Relaxed structures: R32 Ni3Se2(11-20) on P4/nmm LiOH(001)

3 cells of Ni3Se2(11-20) on 6 of LiOH(001), with [0001] along [100]; the film is strained by +1.9% and −2.3% in the plane and −0.1% along its normal. The learned potential PET-MAD placed the film on the substrate, for up to three pairs of terminations. DFT then relaxed up to 6 Å on each side of the interface, with the rest of the substrate held and the rest of the film rigid, and the same atoms of each slab alone.

The strained slab of R32 Ni3Se2(11-20) alone (36 Ni and 24 Se atoms), relaxed in r2SCAN+rVV10:
60
Lattice="7.0091 0 0 0 10.5137 0 0 0 24" pbc="T T F"
Ni 4.081 2.653 6.934
Ni 6.415 6.156 6.935
Ni 1.743 9.661 6.932
Ni 6.413 2.2 7.472
Ni 1.748 3.102 7.472
Ni 1.739 5.706 7.472
Ni 4.083 6.608 7.472
Ni 4.075 9.211 7.472
Ni 6.42 10.112 7.472
Se 4.58 0.832 8.052
Se 1.244 0.967 8.052
Se 6.916 4.335 8.052
Se 3.579 4.473 8.053
Se 2.242 7.841 8.052
Se 5.915 7.977 8.052
Ni 6.416 0.899 9.636
Ni 1.743 4.404 9.636
Ni 4.079 7.909 9.636
Ni 1.751 0.452 10.319
Ni 4.072 1.347 10.319
Ni 4.087 3.957 10.319
Ni 6.408 4.851 10.319
Ni 6.423 7.461 10.319
Ni 1.735 8.356 10.319
Se 2.256 2.641 11.068
Se 5.902 2.663 11.068
Se 4.593 6.146 11.068
Se 1.23 6.167 11.068
Se 6.929 9.65 11.068
Se 3.566 9.672 11.068
Ni 4.08 2.652 12.544
Ni 6.416 6.157 12.544
Ni 1.744 9.661 12.544
Ni 6.417 2.193 13.301
Ni 1.741 3.111 13.301
Ni 1.744 5.698 13.301
Ni 4.077 6.615 13.301
Ni 4.08 9.202 13.301
Ni 6.413 10.12 13.301
Se 1.229 0.907 14.022
Se 4.591 0.889 14.022
Se 3.565 4.412 14.022
Se 6.927 4.394 14.022
Se 2.255 7.898 14.022
Se 5.901 7.917 14.022
Ni 6.412 0.897 15.514
Ni 1.739 4.402 15.514
Ni 4.076 7.907 15.514
Ni 1.751 0.439 16.271
Ni 4.063 1.354 16.273
Ni 4.087 3.944 16.271
Ni 6.399 4.859 16.273
Ni 6.424 7.448 16.271
Ni 1.727 8.363 16.273
Se 2.295 2.646 17.034
Se 5.854 2.653 17.03
Se 1.182 6.157 17.03
Se 4.631 6.151 17.034
Se 3.518 9.662 17.03
Se 6.967 9.655 17.034

The interface (60 H, 60 Li, 36 Ni, 60 O and 24 Se atoms), relaxed in r2SCAN+rVV10:
240
Lattice="7.0091 0 0 0 10.5137 0 0 0 46.08" pbc="T T F"
H 0 1.744 7.016
H 3.504 1.744 7.016
H 0 5.248 7.016
H 3.504 5.248 7.016
H 0 8.753 7.016
H 3.504 8.753 7.016
O 0.003 1.748 7.972
O 3.508 1.748 7.972
O 0.003 5.253 7.972
O 3.508 5.253 7.972
O 0.003 8.757 7.972
O 3.508 8.757 7.972
Li 1.754 1.75 8.811
Li 5.258 1.75 8.811
Li 0.002 3.501 8.813
Li 3.506 3.501 8.813
Li 1.754 5.254 8.811
Li 5.258 5.254 8.811
Li 0.002 7.006 8.813
Li 3.506 7.006 8.813
Li 1.754 8.759 8.811
Li 5.258 8.759 8.811
Li 0.002 10.51 8.813
Li 3.506 10.51 8.813
O 1.756 3.502 9.655
O 5.26 3.502 9.655
O 1.756 7.006 9.655
O 5.26 7.006 9.655
O 1.756 10.511 9.655
O 5.26 10.511 9.655
H 1.742 3.493 10.615
H 5.246 3.493 10.615
H 1.742 6.997 10.615
H 5.246 6.997 10.615
H 1.742 10.502 10.615
H 5.246 10.502 10.615
H 3.496 1.746 11.092
H 7.001 1.746 11.092
H 3.496 5.251 11.092
H 7.001 5.251 11.092
H 3.496 8.755 11.092
H 7.001 8.755 11.092
O 0 1.752 12.052
O 3.505 1.752 12.052
O 0 5.257 12.052
O 3.505 5.257 12.052
O 0 8.761 12.052
O 3.505 8.761 12.052
Li 0 0 12.894
Li 3.505 0 12.894
Li 1.752 1.752 12.894
Li 5.257 1.752 12.894
Li 0 3.505 12.894
Li 3.505 3.505 12.894
Li 1.752 5.257 12.894
Li 5.257 5.257 12.894
Li 0 7.009 12.894
Li 3.505 7.009 12.894
Li 1.752 8.761 12.894
Li 5.257 8.761 12.894
O 1.752 0 13.736
O 5.257 0 13.736
O 1.752 3.505 13.736
O 5.257 3.505 13.736
O 1.752 7.009 13.736
O 5.257 7.009 13.736
H 1.752 0 14.7
H 5.257 0 14.7
H 1.752 3.505 14.7
H 5.257 3.505 14.7
H 1.752 7.009 14.7
H 5.257 7.009 14.7
H 0 1.752 15.174
H 3.505 1.752 15.174
H 0 5.257 15.174
H 3.505 5.257 15.174
H 0 8.761 15.174
H 3.505 8.761 15.174
O 0 1.752 16.138
O 3.505 1.752 16.138
O 0 5.257 16.138
O 3.505 5.257 16.138
O 0 8.761 16.138
O 3.505 8.761 16.138
Li 0 0 16.98
Li 3.505 0 16.98
Li 1.752 1.752 16.98
Li 5.257 1.752 16.98
Li 0 3.505 16.98
Li 3.505 3.505 16.98
Li 1.752 5.257 16.98
Li 5.257 5.257 16.98
Li 0 7.009 16.98
Li 3.505 7.009 16.98
Li 1.752 8.761 16.98
Li 5.257 8.761 16.98
O 1.752 0 17.823
O 5.257 0 17.823
O 1.752 3.505 17.823
O 5.257 3.505 17.823
O 1.752 7.009 17.823
O 5.257 7.009 17.823
H 1.752 0 18.786
H 5.257 0 18.786
H 1.752 3.505 18.786
H 5.257 3.505 18.786
H 1.752 7.009 18.786
H 5.257 7.009 18.786
H 0 1.752 19.261
H 3.505 1.752 19.261
H 0 5.257 19.261
H 3.505 5.257 19.261
H 0 8.761 19.261
H 3.505 8.761 19.261
O 0 1.752 20.224
O 3.505 1.752 20.224
O 0 5.257 20.224
O 3.505 5.257 20.224
O 0 8.761 20.224
O 3.505 8.761 20.224
Li 0 0 21.067
Li 3.505 0 21.067
Li 1.752 1.752 21.067
Li 5.257 1.752 21.067
Li 0 3.505 21.067
Li 3.505 3.505 21.067
Li 1.752 5.257 21.067
Li 5.257 5.257 21.067
Li 0 7.009 21.067
Li 3.505 7.009 21.067
Li 1.752 8.761 21.067
Li 5.257 8.761 21.067
O 1.752 0 21.909
O 5.257 0 21.909
O 1.752 3.505 21.909
O 5.257 3.505 21.909
O 1.752 7.009 21.909
O 5.257 7.009 21.909
H 5.246 0.01 22.869
H 5.302 3.429 22.866
H 1.689 3.609 22.862
H 1.765 7.023 22.868
H 5.234 7.046 22.868
H 1.795 10.458 22.867
H 3.554 8.857 23.163
H 6.976 8.912 23.161
H 6.82 5.179 23.293
H 0.19 1.671 23.462
H 3.694 4.859 23.517
H 3.146 1.989 23.695
O 0.003 8.818 24.115
O 3.5 8.8 24.119
O 6.987 5.162 24.239
O 7.001 1.736 24.401
O 3.559 5.069 24.446
O 3.32 1.822 24.627
Li 1.765 8.713 24.839
Li 7 7.02 24.917
Li 5.245 8.788 24.944
Li 6.972 3.479 25.041
Li 1.753 5.258 25.02
Li 3.533 6.983 25.006
Li 6.973 10.471 25.119
Li 5.175 1.712 25.186
Li 3.45 10.467 25.184
Li 5.295 5.221 25.325
Li 1.618 1.712 25.569
Li 3.445 3.501 25.593
O 1.737 7.023 25.714
O 5.28 7.061 25.716
O 5.236 10.463 25.87
O 1.735 10.334 26.043
O 5.342 3.426 26.224
O 1.519 3.631 26.245
H 1.36 9.666 26.641
H 1.769 7.07 26.677
H 5.44 7.258 26.656
H 1.019 4.242 26.811
H 5.131 10.373 26.826
H 5.936 3.014 26.873
Ni 2.124 0.414 28.217
Ni 2.187 2.973 28.153
Ni 4.494 3.964 28.192
Ni 4.517 6.555 28.464
Ni 6.797 7.425 28.498
Ni 6.844 10.017 28.515
Se 0.305 1.726 28.88
Se 3.948 1.711 28.855
Se 2.716 5.212 28.902
Se 6.354 5.211 28.889
Se 1.644 8.672 28.939
Se 4.975 8.77 28.918
Ni 2.15 1.689 30.358
Ni 4.503 5.142 30.45
Ni 6.831 8.696 30.567
Ni 4.483 1.225 31.132
Ni 6.828 2.149 31.14
Ni 6.845 4.707 31.143
Ni 2.167 5.627 31.167
Ni 2.172 8.219 31.185
Ni 4.481 9.16 31.175
Se 1.654 3.425 31.887
Se 5.008 3.403 31.9
Se 0.338 6.892 31.924
Se 3.997 6.939 31.907
Se 2.659 10.444 31.888
Se 6.311 10.485 31.925
Ni 6.832 3.428 33.38
Ni 2.159 6.932 33.38
Ni 4.496 10.437 33.38
Ni 2.16 0.381 34.143
Ni 2.16 2.968 34.142
Ni 4.496 3.886 34.143
Ni 4.497 6.473 34.142
Ni 6.833 7.39 34.143
Ni 6.833 9.977 34.142
Se 0.329 1.663 34.854
Se 3.991 1.685 34.855
Se 2.665 5.168 34.854
Se 6.327 5.189 34.855
Se 1.655 8.694 34.855
Se 5.002 8.673 34.854
Ni 2.159 1.673 36.362
Ni 4.495 5.177 36.362
Ni 6.832 8.682 36.362
Ni 4.502 1.218 37.07
Ni 6.827 2.128 37.069
Ni 6.839 4.723 37.07
Ni 2.154 5.633 37.069
Ni 2.166 8.228 37.07
Ni 4.49 9.137 37.069
Se 1.651 3.441 37.853
Se 5.005 3.408 37.855
Se 0.333 6.913 37.855
Se 3.987 6.946 37.853
Se 2.669 10.418 37.855
Se 6.324 10.45 37.853
Ni 6.836 3.424 39.139
Ni 2.163 6.929 39.139
Ni 4.499 10.434 39.139

The strained slab of R32 Ni3Se2(11-20) alone (36 Ni and 24 Se atoms), relaxed in r2SCAN+rVV10:
60
Lattice="7.0091 0 0 0 10.5137 0 0 0 24" pbc="T T F"
Ni 2.125 0.341 6.629
Ni 2.175 2.977 6.629
Ni 4.461 3.846 6.629
Ni 4.511 6.482 6.63
Ni 6.797 7.35 6.629
Ni 6.848 9.987 6.629
Se 0.328 1.692 7.05
Se 2.664 5.197 7.05
Se 5 8.702 7.05
Se 3.971 1.626 7.05
Se 6.308 5.131 7.05
Se 1.635 8.636 7.05
Ni 2.15 1.659 8.684
Ni 4.486 5.163 8.685
Ni 6.823 8.668 8.684
Ni 4.492 1.194 9.329
Ni 6.817 2.123 9.33
Ni 6.829 4.699 9.329
Ni 2.144 5.628 9.33
Ni 2.156 8.203 9.329
Ni 4.481 9.132 9.33
Se 1.64 3.437 10.1
Se 4.997 3.385 10.1
Se 0.324 6.89 10.1
Se 3.976 6.941 10.1
Se 2.661 10.394 10.1
Se 6.313 10.446 10.1
Ni 6.823 3.41 11.572
Ni 2.15 6.915 11.572
Ni 4.487 10.419 11.572
Ni 2.151 0.364 12.334
Ni 2.151 2.951 12.334
Ni 4.487 3.868 12.334
Ni 4.488 6.455 12.334
Ni 6.824 7.373 12.334
Ni 6.824 9.96 12.334
Se 0.32 1.646 13.046
Se 3.982 1.667 13.047
Se 2.656 5.151 13.046
Se 6.318 5.171 13.047
Se 1.645 8.676 13.047
Se 4.993 8.655 13.046
Ni 2.15 1.655 14.554
Ni 4.486 5.16 14.554
Ni 6.822 8.664 14.554
Ni 4.493 1.201 15.262
Ni 6.817 2.111 15.261
Ni 6.83 4.705 15.262
Ni 2.145 5.615 15.261
Ni 2.157 8.21 15.262
Ni 4.481 9.12 15.261
Se 1.642 3.423 16.045
Se 4.996 3.391 16.047
Se 0.323 6.895 16.047
Se 3.978 6.928 16.045
Se 2.66 10.4 16.047
Se 6.314 10.433 16.045
Ni 6.827 3.407 17.331
Ni 2.154 6.911 17.331
Ni 4.49 10.416 17.331
